Relaxed structures from a DFT study of these cases:
- the reaction O-[C3H9Si]* + Ru(EtCp)2 → O-Ru(EtCp)* + [C3H9Si]EtCp (Ru(EtCp)2 = bis(ethylcyclopentadienyl)ruthenium) at a full inhibitor layer of (dimethylamino)trimethylsilane (bound by SiMe3(NMe2) + H* → SiC3H9* + C2H7N; 0.7 per nm²) on methylated amorphous SiO2 (a model of SiOCH), with 2.8 Si-CH3 and 1.4 OH per nm²
- the reaction O-H* + Ru(EtCp)2 → O-Ru(EtCp)* + EtCpH (Ru(EtCp)2 = bis(ethylcyclopentadienyl)ruthenium) at a full inhibitor layer of (dimethylamino)trimethylsilane (bound by SiMe3(NMe2) + H* → SiC3H9* + C2H7N; 0.7 per nm²) on methylated amorphous SiO2 (a model of SiOCH), with 2.8 Si-CH3 and 1.4 OH per nm²
- bis(ethylcyclopentadienyl)ruthenium adsorbed on a full inhibitor layer of (dimethylamino)trimethylsilane (bound by SiMe3(NMe2) + H* → SiC3H9* + C2H7N; 0.7 per nm²) on methylated amorphous SiO2 (a model of SiOCH), with 2.8 Si-CH3 and 1.4 OH per nm²

They can include metastable forms and reference structures, such as a clean host or a free molecule. Learned potentials proposed many of the starting structures, and made any amorphous part.

A slab (C7H28O56Si30), relaxed in r2SCAN+rVV10 with the first 34 atoms held:
121
Lattice="12.0481 0 0 -0.1842 12.0409 0 0 0 27.5" pbc="T T F"
H 6.495 8.504 6
H 1.397 2.37 6.221
H 5.891 4.253 6.189
H 11.44 11.547 6.235
O 0.269 11.591 6.618
O 0.771 2.226 6.933
O 8.161 3.645 7.092
H 10.633 4.226 7.212
Si 6.606 3.958 7.436
Si 6.571 8.685 7.449
Si 0.771 0.764 7.654
O 7.192 10.182 7.743
H 2.94 4.14 7.884
Si 9.444 3.98 8.027
O 5.941 2.668 8.148
O 7.549 7.546 8.092
O 5.076 8.57 8.086
O 2.237 0.405 8.21
O 6.488 5.182 8.481
O 9.145 0.083 8.704
O 11.695 0.874 8.784
O 9.067 5.368 8.81
O 3.884 10.753 8.875
O 9.703 2.679 8.951
Si 7.654 6.183 8.968
Si 7.948 10.878 9
Si 3.326 0.06 9.347
Si 10.2 1.178 9.301
Si 4.285 9.267 9.312
O 8.806 9.659 9.647
O 2.968 8.441 9.835
O 6.863 11.426 10.101
O 5.329 9.28 10.562
O 2.308 11.819 10.685
Si 3.016 4.299 9.331
O 3.014 5.894 9.468
O 4.473 1.164 9.664
Si 5.368 2.515 9.671
O 4.384 3.744 9.991
O 1.802 3.607 10.156
O 7.303 6.467 10.514
Si 2.85 7.024 10.581
O 6.539 2.631 10.811
O 10.325 1.085 10.904
Si 9.203 9.482 11.212
O 1.409 6.789 11.293
O 11.729 3.255 11.548
O 10.682 10.029 11.469
O 4.135 7.033 11.584
Si 1.299 3.317 11.67
O 9.02 7.968 11.72
Si 7.093 11.466 11.715
Si 10.472 2.323 11.938
O 9.047 3.15 11.883
Si 7.673 7.093 11.949
Si 4.97 8.401 11.917
Si 7.58 2.412 12.039
Si 2.006 0.298 12.13
O 7.933 0.847 12.058
O 8.177 10.351 12.097
O 1.974 1.932 12.213
O 0.315 11.841 12.332
O 6.409 7.967 12.517
O 1.679 4.574 12.655
O 5.865 11.269 12.747
Si 1.154 6.122 12.757
Si 11.436 10.607 12.774
O 3.978 9.25 12.866
O 7.995 5.959 13.026
O 0.291 9.36 13.262
O 2.737 11.62 13.259
O 10.777 1.806 13.426
O 11.692 6.135 13.358
O 7.073 2.756 13.542
H 9.216 3.893 13.735
O 1.927 7.169 13.749
O 10.404 11.228 13.874
Si 3.357 10.282 13.952
Si 1.134 8.486 14.336
Si 5.964 11.248 14.414
Si 10.326 0.683 14.507
O 9.184 4.29 14.616
Si 8.497 5.774 14.566
H 7.067 9.115 14.681
H 8.274 10.39 14.749
O 8.772 0.991 14.811
O 6.222 0.728 14.939
Si 7.385 1.855 14.907
Si 11.284 6.511 14.93
O 9.692 6.828 14.943
O 2.266 9.501 14.875
O 4.527 10.719 14.95
C 7.266 10.122 15.051
H 1.341 2.709 15.241
H 2.3 1.229 15.259
H 6.243 5.409 15.439
O 0.045 7.883 15.369
C 7.091 6.036 15.717
H 6.769 7.078 15.659
H 11.368 4.223 15.808
O 11.165 0.822 15.85
C 1.749 1.931 15.889
H 0.848 5.087 16.084
C 11.807 5.18 16.085
H 7.215 10.103 16.143
C 7.273 2.756 16.5
H 2.474 2.402 16.557
H 6.343 3.32 16.578
H 8.113 3.421 16.674
H 1.162 10.825 16.665
H 7.356 5.827 16.754
Si 0.406 1.07 16.853
H 11.501 5.426 17.104
H 7.261 1.995 17.284
C 0.802 11.46 17.476
H 11.408 3.043 17.936
H 0 10.928 17.992
H 1.629 11.583 18.181
C 11.839 2.101 18.276
H 11.07 1.56 18.833
H 0.602 2.334 18.97

A slab (C21H46O56RuSi30), relaxed in r2SCAN+rVV10 with the first 34 atoms held:
154
Lattice="12.0481 0 0 -0.1842 12.0409 0 0 0 27.5" pbc="T T F"
H 6.495 8.504 6
H 1.397 2.37 6.221
H 5.891 4.253 6.189
H 11.44 11.547 6.235
O 0.269 11.591 6.618
O 0.771 2.226 6.933
O 8.161 3.645 7.092
H 10.633 4.226 7.212
Si 6.606 3.958 7.436
Si 6.571 8.685 7.449
Si 0.771 0.764 7.654
O 7.192 10.182 7.743
H 2.94 4.14 7.884
Si 9.444 3.98 8.027
O 5.941 2.668 8.148
O 7.549 7.546 8.092
O 5.076 8.57 8.086
O 2.237 0.405 8.21
O 6.488 5.182 8.481
O 9.145 0.083 8.704
O 11.695 0.874 8.784
O 9.067 5.368 8.81
O 3.884 10.753 8.875
O 9.703 2.679 8.951
Si 7.654 6.183 8.968
Si 7.948 10.878 9
Si 3.326 0.06 9.347
Si 10.2 1.178 9.301
Si 4.285 9.267 9.312
O 8.806 9.659 9.647
O 2.968 8.441 9.835
O 6.863 11.426 10.101
O 5.329 9.28 10.562
O 2.308 11.819 10.685
Si 3.017 4.302 9.335
O 3.001 5.896 9.485
O 4.473 1.165 9.666
Si 5.372 2.515 9.672
O 4.387 3.747 9.99
O 1.805 3.61 10.166
O 7.288 6.476 10.507
Si 2.844 7.029 10.595
O 6.549 2.633 10.808
O 10.332 1.083 10.905
Si 9.215 9.476 11.205
O 1.412 6.796 11.331
O 10.706 10.004 11.433
O 11.738 3.248 11.565
O 4.134 7.04 11.594
Si 1.306 3.321 11.681
O 9.021 7.961 11.713
Si 7.106 11.463 11.714
O 9.066 3.143 11.888
Si 7.668 7.098 11.938
Si 4.971 8.408 11.92
Si 10.486 2.305 11.961
Si 7.597 2.416 12.034
Si 2.011 0.3 12.129
O 7.934 0.846 12.064
O 8.186 10.344 12.087
O 1.988 1.935 12.218
O 0.319 11.849 12.331
O 6.411 7.975 12.521
O 1.69 4.575 12.673
Si 11.425 10.614 12.747
Si 1.167 6.124 12.798
O 5.88 11.257 12.75
O 3.979 9.257 12.871
O 7.976 5.942 13
O 0.309 9.38 13.24
O 2.753 11.633 13.257
O 10.794 1.799 13.45
O 11.717 6.109 13.436
O 7.089 2.767 13.537
H 9.297 3.916 13.816
O 1.93 7.188 13.782
O 10.329 11.22 13.773
Si 3.368 10.298 13.953
Si 1.135 8.523 14.334
Si 5.985 11.247 14.413
Si 10.375 0.645 14.545
Si 8.494 5.828 14.537
H 1.114 1.574 14.65
O 9.209 4.363 14.668
H 7.094 9.118 14.722
H 8.298 10.398 14.741
O 8.807 1.031 14.839
O 9.655 6.94 14.849
O 6.246 0.728 14.937
Si 7.409 1.859 14.891
O 2.271 9.53 14.884
Si 11.238 6.591 14.954
O 4.545 10.72 14.952
C 7.293 10.135 15.063
H 6.267 5.43 15.424
O 0.029 7.951 15.368
C 1.626 1.644 15.594
H 6.737 7.116 15.619
C 7.093 6.086 15.693
O 11.26 0.561 15.826
H 1.694 3.803 15.857
H 11.408 4.341 16.006
H 7.257 10.145 16.157
H 1.741 11.528 16.217
C 1.907 2.828 16.271
C 11.585 5.376 16.292
C 2.002 0.54 16.441
H 4.396 4.932 16.401
C 7.203 2.801 16.456
H 6.218 3.272 16.483
H 7.958 3.564 16.614
H 0.562 5.483 16.649
H 7.36 5.899 16.734
H 3.938 2.474 16.828
H 3.016 5.865 16.953
H 10.924 5.609 17.134
H 9.092 0.299 17.166
Ru 0.315 1.503 17.329
H 7.245 2.079 17.275
C 2.95 2.552 17.341
C 3.906 5.326 17.292
H 4.375 11.344 17.518
C 2.494 1.124 17.645
H 9.805 2.931 17.599
H 4.576 6.063 17.741
H 9.773 11.083 18.02
C 9.501 0.028 18.139
C 10.544 2.425 18.199
H 5.144 0.771 18.299
C 4.329 11.932 18.436
C 10.548 1.015 18.523
Si 3.445 3.97 18.504
C 3.065 0.29 18.747
H 11.97 4.043 18.735
C 11.689 3.007 18.798
H 5.744 3.051 18.868
H 7.418 11.327 18.877
H 2.273 11.43 18.868
H 1.457 5.322 19.204
C 8.201 12.021 19.187
C 11.697 0.742 19.297
H 7.929 0.963 19.323
H 4.748 11.343 19.253
C 0.37 1.978 19.458
C 4.939 3.427 19.501
H 3.034 0.83 19.698
C 2.264 4.791 19.712
H 11.789 11.819 19.696
H 1.278 2.105 20.023
H 5.333 4.275 20.067
H 4.688 2.644 20.22
H 2.857 5.551 20.231
H 8.581 11.696 20.158
H 1.829 4.147 20.476
